Relaxed structures: F-43m GaP(111)B on P63/m Si3N4(0001)

4 cells of GaP(111)B on 1 of Si3N4(0001), with [01-1] along [11-20]; the film is strained by −1.1% and −1.1% in the plane and +0.6% along its normal. The learned potential PET-MAD placed the film on the substrate, for up to three pairs of terminations. DFT then relaxed up to 6 Å on each side of the interface, with the rest of the substrate held and the rest of the film rigid, and the same atoms of each slab alone.

The interface (32 Ga, 52 N, 32 P and 39 Si atoms), relaxed in r2SCAN+rVV10:
155
Lattice="7.5971 0 0 -3.7985 6.5793 0 0 0 56" pbc="T T F"
N -0.004 4.39 6.869
N 5.223 0.261 7.062
N 1.411 1.934 7.068
N 4.756 4.396 7.065
Si 0.042 2.711 7.335
Si -1.481 5.187 7.337
Si 1.431 5.266 7.332
Si 5.189 1.179 8.466
Si 2.226 1.498 8.468
N 3.799 2.194 8.524
Si 3.978 3.906 8.469
N -1.04 2.274 8.565
N 2.345 4.546 8.566
N -1.315 6.343 8.567
N 5.251 0.237 9.987
N 1.377 1.915 9.988
Si -0.185 2.654 10.039
N -0.002 4.386 9.985
N 4.764 4.431 9.988
Si 1.59 5.095 10.041
Si -1.41 5.412 10.041
Si 2.211 1.518 11.45
Si 5.178 1.157 11.45
N -1.023 2.185 11.464
N 3.799 2.193 11.454
Si 4.006 3.905 11.45
N 2.416 4.599 11.464
N -1.394 6.373 11.465
N 5.205 0.201 12.906
N 1.37 1.972 12.906
Si -0.215 2.672 12.906
N 0 4.386 12.906
N 4.821 4.407 12.906
Si 1.592 5.057 12.906
Si -1.377 5.43 12.906
Si 5.176 1.149 14.357
Si 2.206 1.522 14.357
N -1.022 2.172 14.357
N 3.799 2.193 14.357
Si 4.014 3.907 14.357
N 2.428 4.608 14.357
N -1.406 6.378 14.357
N 5.205 0.201 15.809
N 1.37 1.972 15.809
Si -0.215 2.672 15.809
N 0 4.386 15.809
N 4.821 4.407 15.809
Si 1.592 5.057 15.809
Si -1.377 5.43 15.809
Si 5.176 1.149 17.26
Si 2.206 1.522 17.26
N -1.022 2.172 17.26
N 3.799 2.193 17.26
Si 4.014 3.907 17.26
N 2.428 4.608 17.26
N -1.406 6.378 17.26
N 5.205 0.201 18.712
N 1.37 1.972 18.712
Si -0.215 2.672 18.712
N 0 4.386 18.712
N 4.821 4.407 18.712
Si 1.592 5.057 18.712
Si -1.377 5.43 18.712
Si 5.189 1.174 20.143
Si 2.221 1.498 20.142
N 3.799 2.193 20.133
Si 3.986 3.907 20.143
N -1.006 2.189 20.181
N 2.406 4.613 20.181
N -1.399 6.356 20.181
N 5.221 0.248 21.585
N 1.404 1.934 21.585
Si -0.158 2.661 21.639
N 0 4.386 21.647
N 4.772 4.397 21.585
Si 1.574 5.111 21.639
Si -1.415 5.386 21.638
Si 5.277 1.196 23.034
Si 2.197 1.411 23.033
N 3.799 2.193 23
Si 3.924 3.971 23.033
N -0.854 2.115 23.146
N 2.395 4.781 23.146
N -1.538 6.261 23.146
N 4.951 0.42 24.483
N 1.689 2.081 24.483
N 4.759 4.076 24.483
Si 0.105 2.649 24.576
N 0.001 4.386 24.616
Si -1.555 5.164 24.576
Si 1.453 5.344 24.576
Ga 3.799 2.193 25.046
P -0.214 2.194 26.812
P 2.008 5.295 26.812
P -1.788 5.668 26.812
P 3.801 2.193 27.276
Ga -3.797 6.579 27.584
Ga 1.749 3.179 27.736
Ga -1.916 3.477 27.736
Ga 0.174 6.502 27.735
P 0.002 0 29.971
P -1.892 3.339 30.076
P 1.855 3.269 30.076
P 0.042 6.55 30.076
Ga 1.905 1.066 30.84
Ga 5.724 1.115 30.84
Ga 3.772 4.397 30.84
Ga 0.002 4.386 30.901
P 1.901 1.097 33.207
P 5.699 1.097 33.207
P 0.002 4.386 33.207
P 3.8 4.386 33.207
Ga 0.002 2.193 34.011
Ga 3.8 2.193 34.011
Ga -1.898 5.483 34.011
Ga 1.901 5.483 34.011
P 0.002 2.193 36.364
P 3.8 2.193 36.364
P -1.898 5.483 36.364
P 1.901 5.483 36.364
Ga 0.002 0 37.168
Ga 3.8 0 37.168
Ga -1.898 3.29 37.168
Ga 1.901 3.29 37.168
P 0.002 0 39.521
P 3.8 0 39.521
P -1.898 3.29 39.521
P 1.901 3.29 39.521
Ga 1.901 1.097 40.325
Ga 5.699 1.097 40.325
Ga 0.002 4.386 40.325
Ga 3.8 4.386 40.325
P 1.901 1.097 42.678
P 5.699 1.097 42.678
P 0.002 4.386 42.678
P 3.8 4.386 42.678
Ga 0.002 2.193 43.481
Ga 3.8 2.193 43.481
Ga -1.898 5.483 43.481
Ga 1.901 5.483 43.481
P 0.002 2.205 45.821
P 3.8 2.195 45.84
P -1.89 5.479 45.82
P 1.892 5.481 45.821
Ga 0.002 0.004 46.573
Ga -1.89 3.297 46.668
Ga 1.893 3.298 46.667
Ga 0 6.572 46.669
P 0.001 0.002 48.983
P -1.67 3.421 49.056
P 1.67 3.422 49.054
P 0 6.317 49.058
Ga 2.037 1.177 49.165
Ga 5.561 1.176 49.163
Ga 3.798 4.231 49.163

The strained slab of F-43m GaP(111)B alone (32 Ga and 32 P atoms), relaxed in r2SCAN+rVV10:
64
Lattice="7.5971 0 0 -3.7985 6.5793 0 0 0 38.4" pbc="T T F"
Ga 3.801 4.387 7.487
P 0.001 2.194 8.438
P 3.8 2.315 8.674
P -2.002 5.424 8.674
P 2.005 5.423 8.672
Ga 3.8 0.002 9.104
Ga 0 0.156 9.538
Ga -1.763 3.213 9.539
Ga 1.766 3.213 9.538
P 3.799 0 11.616
P 0 0.008 11.862
P -1.893 3.286 11.863
P 1.893 3.286 11.862
Ga 1.93 1.079 12.594
Ga 5.667 1.079 12.594
Ga 0 4.422 12.595
Ga 3.798 4.386 12.607
P 1.897 1.095 14.953
P 5.696 1.095 14.953
P -0.002 4.385 14.953
P 3.797 4.385 14.953
Ga -0.002 2.192 15.756
Ga 3.797 2.192 15.756
Ga -1.901 5.482 15.756
Ga 1.897 5.482 15.756
P -0.002 2.192 18.11
P 3.797 2.192 18.11
P -1.901 5.482 18.11
P 1.897 5.482 18.11
Ga 1.897 3.289 18.913
Ga 5.696 3.289 18.913
Ga -0.002 6.578 18.913
Ga 3.797 6.578 18.913
P 1.897 3.289 21.266
P 5.696 3.289 21.266
P -0.002 6.578 21.266
P 3.797 6.578 21.266
Ga 1.897 1.096 22.07
Ga 5.696 1.096 22.07
Ga -0.002 4.385 22.07
Ga 3.797 4.385 22.07
P 1.897 1.095 24.423
P 5.696 1.095 24.423
P -0.002 4.385 24.423
P 3.797 4.385 24.423
Ga -0.002 2.192 25.227
Ga 3.797 2.192 25.227
Ga -1.901 5.482 25.227
Ga 1.897 5.482 25.227
P -0.002 2.204 27.566
P 3.796 2.194 27.585
P -1.893 5.478 27.565
P 1.889 5.48 27.566
Ga -0.002 0.003 28.319
Ga -1.893 3.296 28.413
Ga 1.889 3.297 28.413
Ga -0.004 6.571 28.415
P 7.594 0.001 30.729
P -1.674 3.42 30.801
P 1.667 3.421 30.8
P -0.004 6.316 30.803
Ga 2.033 1.176 30.911
Ga 5.557 1.175 30.908
Ga 3.794 4.229 30.908

The interface (32 Ga, 52 N, 32 P and 39 Si atoms), relaxed in r2SCAN+rVV10:
155
Lattice="7.5971 0 0 -3.7985 6.5793 0 0 0 57.6" pbc="T T F"
N -0.004 4.39 6.824
N 5.223 0.261 7.017
N 1.411 1.934 7.023
N 4.756 4.396 7.02
Si 0.042 2.711 7.29
Si -1.481 5.187 7.292
Si 1.431 5.266 7.287
Si 5.189 1.179 8.421
Si 2.226 1.498 8.423
Si 3.978 3.906 8.424
N 3.799 2.194 8.479
N -1.04 2.274 8.52
N 2.345 4.546 8.521
N -1.315 6.343 8.522
N 5.251 0.237 9.942
N 1.377 1.915 9.943
N -0.002 4.386 9.94
N 4.764 4.431 9.943
Si -0.185 2.654 9.994
Si 1.59 5.095 9.996
Si -1.41 5.412 9.996
Si 5.178 1.157 11.405
Si 2.211 1.518 11.405
N -1.023 2.185 11.419
N 3.799 2.193 11.409
Si 4.006 3.905 11.405
N 2.416 4.599 11.419
N -1.394 6.373 11.42
N 5.205 0.201 12.861
N 1.37 1.972 12.861
Si -0.215 2.672 12.861
N 0 4.386 12.861
N 4.821 4.407 12.861
Si 1.592 5.057 12.861
Si -1.377 5.43 12.861
Si 5.176 1.149 14.313
Si 2.206 1.522 14.313
N -1.022 2.172 14.313
N 3.799 2.193 14.313
Si 4.014 3.907 14.313
N 2.428 4.608 14.313
N -1.406 6.378 14.313
N 5.205 0.201 15.764
N 1.37 1.972 15.764
Si -0.215 2.672 15.764
N 0 4.386 15.764
N 4.821 4.407 15.764
Si 1.592 5.057 15.764
Si -1.377 5.43 15.764
Si 5.176 1.149 17.215
Si 2.206 1.522 17.215
N -1.022 2.172 17.215
N 3.799 2.193 17.215
Si 4.014 3.907 17.215
N 2.428 4.608 17.215
N -1.406 6.378 17.215
N 5.205 0.201 18.667
N 1.37 1.972 18.667
Si -0.215 2.672 18.667
N 0 4.386 18.667
N 4.821 4.407 18.667
Si 1.592 5.057 18.667
Si -1.377 5.43 18.667
Si 5.187 1.155 20.113
Si 2.22 1.515 20.111
N -1.007 2.176 20.125
N 3.805 2.188 20.095
Si 3.998 3.904 20.103
N 2.411 4.603 20.126
N -1.406 6.369 20.128
N 4.796 4.382 21.539
N 5.229 0.218 21.566
N 1.403 1.977 21.567
Si -0.176 2.668 21.565
N -0.001 4.394 21.628
Si 1.601 5.078 21.594
Si -1.415 5.405 21.574
Si 5.215 1.178 23.013
Si 2.227 1.494 23.017
N -0.906 2.111 23.034
N 3.794 2.149 22.98
Si 4.009 3.865 23.021
N -1.5 6.353 23.05
N 2.446 4.663 23.063
N 4.989 4.033 24.337
Si -1.523 5.275 24.409
N 5.12 0.275 24.453
N 1.495 2.123 24.492
Si -0.172 2.763 24.465
Si 1.62 5.189 24.526
N 0.027 4.481 24.636
Ga 4.555 1.297 25.94
P 2.458 2.315 25.937
P -2.553 5.804 26.358
P -0.984 2.193 26.467
Ga 2.96 4.608 26.476
Ga 0.981 1.246 27.382
Ga -1.31 4.254 27.425
P 4.58 1.178 29.074
P 2.758 4.537 29.078
P 0.838 1.217 29.616
P -1.044 4.479 29.626
Ga 6.42 0.103 30.104
Ga 4.539 3.309 30.108
Ga 2.822 0.163 30.191
Ga 0.963 3.453 30.174
P 2.747 0.115 32.508
P 6.545 0.115 32.508
P 0.848 3.405 32.508
P 4.646 3.405 32.508
Ga -1.052 2.308 33.312
Ga 2.747 2.308 33.312
Ga -2.951 5.598 33.312
Ga 0.848 5.598 33.312
P -1.052 2.308 35.665
P 2.747 2.308 35.665
P -2.951 5.598 35.665
P 0.848 5.598 35.665
Ga 0.848 1.212 36.469
Ga 4.646 1.212 36.469
Ga -1.052 4.502 36.469
Ga 2.747 4.502 36.469
P 0.848 1.212 38.822
P 4.646 1.212 38.822
P -1.052 4.502 38.822
P 2.747 4.502 38.822
Ga 2.747 0.115 39.626
Ga 6.545 0.115 39.626
Ga 0.848 3.405 39.626
Ga 4.646 3.405 39.626
P 2.747 0.115 41.979
P 6.545 0.115 41.979
P 0.848 3.405 41.979
P 4.646 3.405 41.979
Ga -1.052 2.308 42.782
Ga 2.747 2.308 42.782
Ga -2.951 5.598 42.782
Ga 0.848 5.598 42.782
P -1.108 2.275 45.146
P 2.803 2.277 45.146
P -2.949 5.599 45.095
P 0.848 5.667 45.146
Ga 0.848 1.228 45.821
Ga -1.035 4.494 45.816
Ga 2.734 4.496 45.818
Ga 4.646 1.215 46.24
P -1.078 4.518 48.148
P 0.848 1.19 48.153
P 2.774 4.519 48.151
Ga 0.848 3.412 48.47
P 4.643 1.212 48.797
Ga 4.647 3.649 49.276
Ga -1.264 6.575 49.272
Ga 2.957 6.578 49.275
P -2.952 5.599 50.811

The strained slab of F-43m GaP(111)B alone (32 Ga and 32 P atoms), relaxed in r2SCAN+rVV10:
64
Lattice="7.5971 0 0 -3.7985 6.5793 0 0 0 38.4" pbc="T T F"
P -0.979 2.255 6.832
P 2.689 2.255 6.831
P -2.944 5.658 6.832
Ga 4.653 1.653 7.841
Ga -1.441 4.257 7.84
Ga 3.15 4.257 7.841
Ga 0.855 1.196 7.865
P 4.654 1.158 10.143
P -1.012 4.503 10.143
P 2.722 4.503 10.143
P 0.855 1.195 10.195
Ga 4.654 3.389 10.937
Ga 2.74 0.106 10.963
Ga 6.567 0.107 10.963
Ga 0.855 3.372 10.963
P 2.755 0.097 13.31
P 6.553 0.097 13.31
P 0.856 3.386 13.31
P 4.654 3.386 13.31
Ga -1.044 2.29 14.114
Ga 2.755 2.29 14.114
Ga -2.943 5.58 14.114
Ga 0.856 5.58 14.114
P -1.044 2.29 16.467
P 2.755 2.29 16.467
P -2.943 5.58 16.467
P 0.856 5.58 16.467
Ga 0.856 1.194 17.27
Ga 4.654 1.194 17.27
Ga -1.043 4.483 17.27
Ga 2.755 4.483 17.27
P 0.856 1.193 19.623
P 4.654 1.193 19.623
P -1.043 4.483 19.623
P 2.755 4.483 19.623
Ga 2.755 0.097 20.427
Ga 6.554 0.097 20.427
Ga 0.856 3.387 20.427
Ga 4.654 3.387 20.427
P 2.755 0.097 22.78
P 6.553 0.097 22.78
P 0.856 3.386 22.78
P 4.654 3.386 22.78
Ga -1.044 2.29 23.584
Ga 2.755 2.29 23.584
Ga -2.943 5.58 23.584
Ga 0.856 5.58 23.584
P -1.1 2.257 25.948
P 2.812 2.259 25.948
P -2.941 5.58 25.897
P 0.856 5.648 25.947
Ga 0.856 1.21 26.622
Ga -1.027 4.475 26.617
Ga 2.743 4.478 26.62
Ga 4.654 1.197 27.042
P -1.069 4.499 28.95
P 0.856 1.171 28.954
P 2.782 4.501 28.953
Ga 0.856 3.394 29.271
P 4.651 1.194 29.599
Ga 4.655 3.63 30.077
Ga -1.255 6.557 30.074
Ga 2.965 6.559 30.076
P -2.944 5.58 31.612
